Relaxed structures from a DFT study of TaI5 adsorbed on bare Cu(111)

They can include metastable forms and reference structures, such as a clean host or a free molecule. Learned potentials proposed many of the starting structures, and made any amorphous part.

A slab (64 Cu, 5 I and 1 Ta atoms), relaxed in r2SCAN+rVV10 with the first 32 atoms held:
70
Lattice="10.07 0 0 -5.035 8.7209 0 0 0 27" pbc="T T F"
Cu 0 1.454 5
Cu 2.518 1.454 5
Cu 5.035 1.454 5
Cu 7.553 1.454 5
Cu -1.259 3.634 5
Cu 1.259 3.634 5
Cu 3.776 3.634 5
Cu 6.294 3.634 5
Cu -2.518 5.814 5
Cu 0 5.814 5
Cu 2.518 5.814 5
Cu 5.035 5.814 5
Cu -3.776 7.994 5
Cu -1.259 7.994 5
Cu 1.259 7.994 5
Cu 3.776 7.994 5
Cu 1.259 0.727 7.056
Cu 3.776 0.727 7.056
Cu 6.294 0.727 7.056
Cu 8.811 0.727 7.056
Cu 0 2.907 7.056
Cu 2.518 2.907 7.056
Cu 5.035 2.907 7.056
Cu 7.553 2.907 7.056
Cu -1.259 5.087 7.056
Cu 1.259 5.087 7.056
Cu 3.776 5.087 7.056
Cu 6.294 5.087 7.056
Cu -2.518 7.267 7.056
Cu 0 7.267 7.056
Cu 2.518 7.267 7.056
Cu 5.035 7.267 7.056
Cu 2.491 0.022 9.101
Cu 5 0.007 9.107
Cu 7.527 0.01 9.097
Cu 10.042 0.029 9.111
Cu 1.22 2.174 9.09
Cu 3.749 2.196 9.102
Cu 6.265 2.206 9.11
Cu 8.79 2.201 9.103
Cu -0.052 4.39 9.096
Cu 2.498 4.393 9.076
Cu 5.01 4.379 9.096
Cu 7.52 4.367 9.127
Cu 1.229 6.548 9.099
Cu 3.744 6.541 9.127
Cu -1.283 6.569 9.125
Cu 6.259 6.552 9.097
Cu 1.215 3.661 11.017
Cu 5.016 1.461 11.115
Cu 7.511 1.459 11.119
Cu 3.72 3.661 11.13
Cu -2.557 5.842 11.119
Cu -3.821 8.007 11.115
Cu 1.236 8.021 11.126
Cu 3.745 8.015 11.117
Cu -0.046 1.465 11.186
Cu 2.471 1.509 11.167
Cu 6.256 3.649 11.165
Cu -1.308 3.655 11.183
Cu -0.057 5.849 11.176
Cu 2.475 5.835 11.181
Cu 5.015 5.851 11.164
Cu -1.31 8.027 11.167
Ta 2.157 3.304 13.324
I 4.891 4.268 13.532
I 3.066 0.603 13.614
I -0.573 2.48 13.623
I 1.282 6.044 13.588
I 2.199 3.357 16.097

A slab (64 Cu, 5 I and 1 Ta atoms), relaxed in rev-vdW-DF2 with the first 32 atoms held:
70
Lattice="10.204 0 0 -5.102 8.8369 0 0 0 27.3591" pbc="T T F"
Cu 0 1.473 5.066
Cu 2.551 1.473 5.066
Cu 5.102 1.473 5.066
Cu 7.653 1.473 5.066
Cu -1.276 3.682 5.066
Cu 1.276 3.682 5.066
Cu 3.826 3.682 5.066
Cu 6.378 3.682 5.066
Cu -2.551 5.891 5.066
Cu 0 5.891 5.066
Cu 2.551 5.891 5.066
Cu 5.102 5.891 5.066
Cu -3.826 8.1 5.066
Cu -1.276 8.1 5.066
Cu 1.276 8.1 5.066
Cu 3.826 8.1 5.066
Cu 1.276 0.737 7.15
Cu 3.826 0.737 7.15
Cu 6.378 0.737 7.15
Cu 8.928 0.737 7.15
Cu 0 2.946 7.15
Cu 2.551 2.946 7.15
Cu 5.102 2.946 7.15
Cu 7.653 2.946 7.15
Cu -1.276 5.155 7.15
Cu 1.276 5.155 7.15
Cu 3.826 5.155 7.15
Cu 6.378 5.155 7.15
Cu -2.551 7.364 7.15
Cu 0 7.364 7.15
Cu 2.552 7.364 7.15
Cu 5.102 7.364 7.15
Cu 5.077 0.01 9.216
Cu 7.612 0.028 9.237
Cu 10.176 0.011 9.217
Cu 1.243 2.237 9.231
Cu 3.797 2.215 9.211
Cu 6.354 2.218 9.224
Cu 8.89 2.231 9.22
Cu -0.026 4.409 9.206
Cu 2.514 4.438 9.218
Cu 5.076 4.444 9.231
Cu 7.625 4.432 9.221
Cu 3.794 6.631 9.245
Cu 6.341 6.642 9.212
Cu -1.313 6.664 9.193
Cu 1.268 6.657 9.212
Cu -2.579 8.834 9.248
Cu -0.041 5.916 11.159
Cu -0.041 1.486 11.26
Cu 2.503 1.493 11.264
Cu 5.049 1.502 11.266
Cu 7.613 1.501 11.301
Cu -1.317 3.738 11.322
Cu 1.237 3.689 11.32
Cu 3.791 3.684 11.262
Cu 6.314 3.69 11.261
Cu -2.58 5.919 11.263
Cu 2.519 5.912 11.329
Cu 5.05 5.901 11.308
Cu -3.889 8.143 11.311
Cu -1.312 8.117 11.322
Cu 1.25 8.134 11.319
Cu 3.776 8.128 11.265
Ta -1.039 5.578 13.496
I -3.749 6.572 13.688
I -0.095 8.294 13.748
I 8.237 2.897 13.798
I 1.702 4.755 13.77
I -1.059 5.638 16.274

A slab (64 Cu, 5 I and 1 Ta atoms), relaxed in vdW-DF2 with the first 32 atoms held:
70
Lattice="10.6168 0 0 -5.3084 9.1944 0 0 0 28.4661" pbc="T T F"
Cu 0 1.533 5.271
Cu 2.655 1.533 5.271
Cu 5.308 1.533 5.271
Cu 7.963 1.533 5.271
Cu -1.327 3.831 5.271
Cu 1.327 3.831 5.271
Cu 3.981 3.831 5.271
Cu 6.636 3.831 5.271
Cu -2.655 6.13 5.271
Cu 0 6.13 5.271
Cu 2.655 6.13 5.271
Cu 5.308 6.13 5.271
Cu -3.981 8.428 5.271
Cu -1.327 8.428 5.271
Cu 1.327 8.428 5.271
Cu 3.981 8.428 5.271
Cu 1.327 0.766 7.439
Cu 3.981 0.766 7.439
Cu 6.636 0.766 7.439
Cu 9.289 0.766 7.439
Cu 0 3.065 7.439
Cu 2.655 3.065 7.439
Cu 5.308 3.065 7.439
Cu 7.963 3.065 7.439
Cu -1.327 5.363 7.439
Cu 1.327 5.363 7.439
Cu 3.981 5.363 7.439
Cu 6.636 5.363 7.439
Cu -2.655 7.662 7.439
Cu 0 7.662 7.439
Cu 2.655 7.662 7.439
Cu 5.308 7.662 7.439
Cu 2.626 0.002 9.593
Cu 5.298 0.002 9.577
Cu 7.92 0.024 9.608
Cu 10.6 0.004 9.574
Cu 1.297 2.332 9.59
Cu 3.956 2.313 9.56
Cu 6.628 2.307 9.578
Cu 9.253 2.323 9.595
Cu -0.011 4.604 9.594
Cu 2.61 4.606 9.591
Cu 5.294 4.62 9.596
Cu 7.93 4.612 9.589
Cu -1.356 6.915 9.588
Cu 1.288 6.915 9.595
Cu 3.969 6.908 9.574
Cu 6.627 6.9 9.609
Cu -0.026 1.529 11.684
Cu 2.629 1.555 11.705
Cu 5.261 1.558 11.67
Cu 3.948 3.841 11.706
Cu 6.567 3.823 11.706
Cu -1.354 3.878 11.749
Cu 5.25 6.132 11.745
Cu 2.644 6.152 11.684
Cu 3.949 8.446 11.704
Cu -4.012 8.476 11.745
Cu -1.356 8.491 11.7
Cu 7.941 1.538 11.774
Cu 1.311 3.84 11.818
Cu -2.633 6.117 11.788
Cu -0.054 6.13 11.754
Cu 1.31 8.444 11.772
Ta -1.232 5.293 14.22
I -3.859 6.837 14.302
I 7.787 2.823 14.444
I 0.154 7.88 14.452
I 1.207 3.851 14.624
I -1.477 5.428 17.041

The free adsorbate (5 I and 1 Ta atoms), relaxed in rev-vdW-DF2:
6
pbc="F F F"
Ta 0 0 0
I -0.839 1.22 -2.204
I 0.002 2.374 1.31
I -1.761 -0.959 1.741
I 2.602 -0.261 0.464
I -0.005 -2.375 -1.312

The free adsorbate (5 I and 1 Ta atoms), relaxed in vdW-DF2:
6
pbc="F F F"
Ta 0 0 0
I -0.859 1.247 -2.255
I 0.004 2.434 1.345
I -1.802 -0.98 1.78
I 2.66 -0.267 0.474
I -0.004 -2.434 -1.344
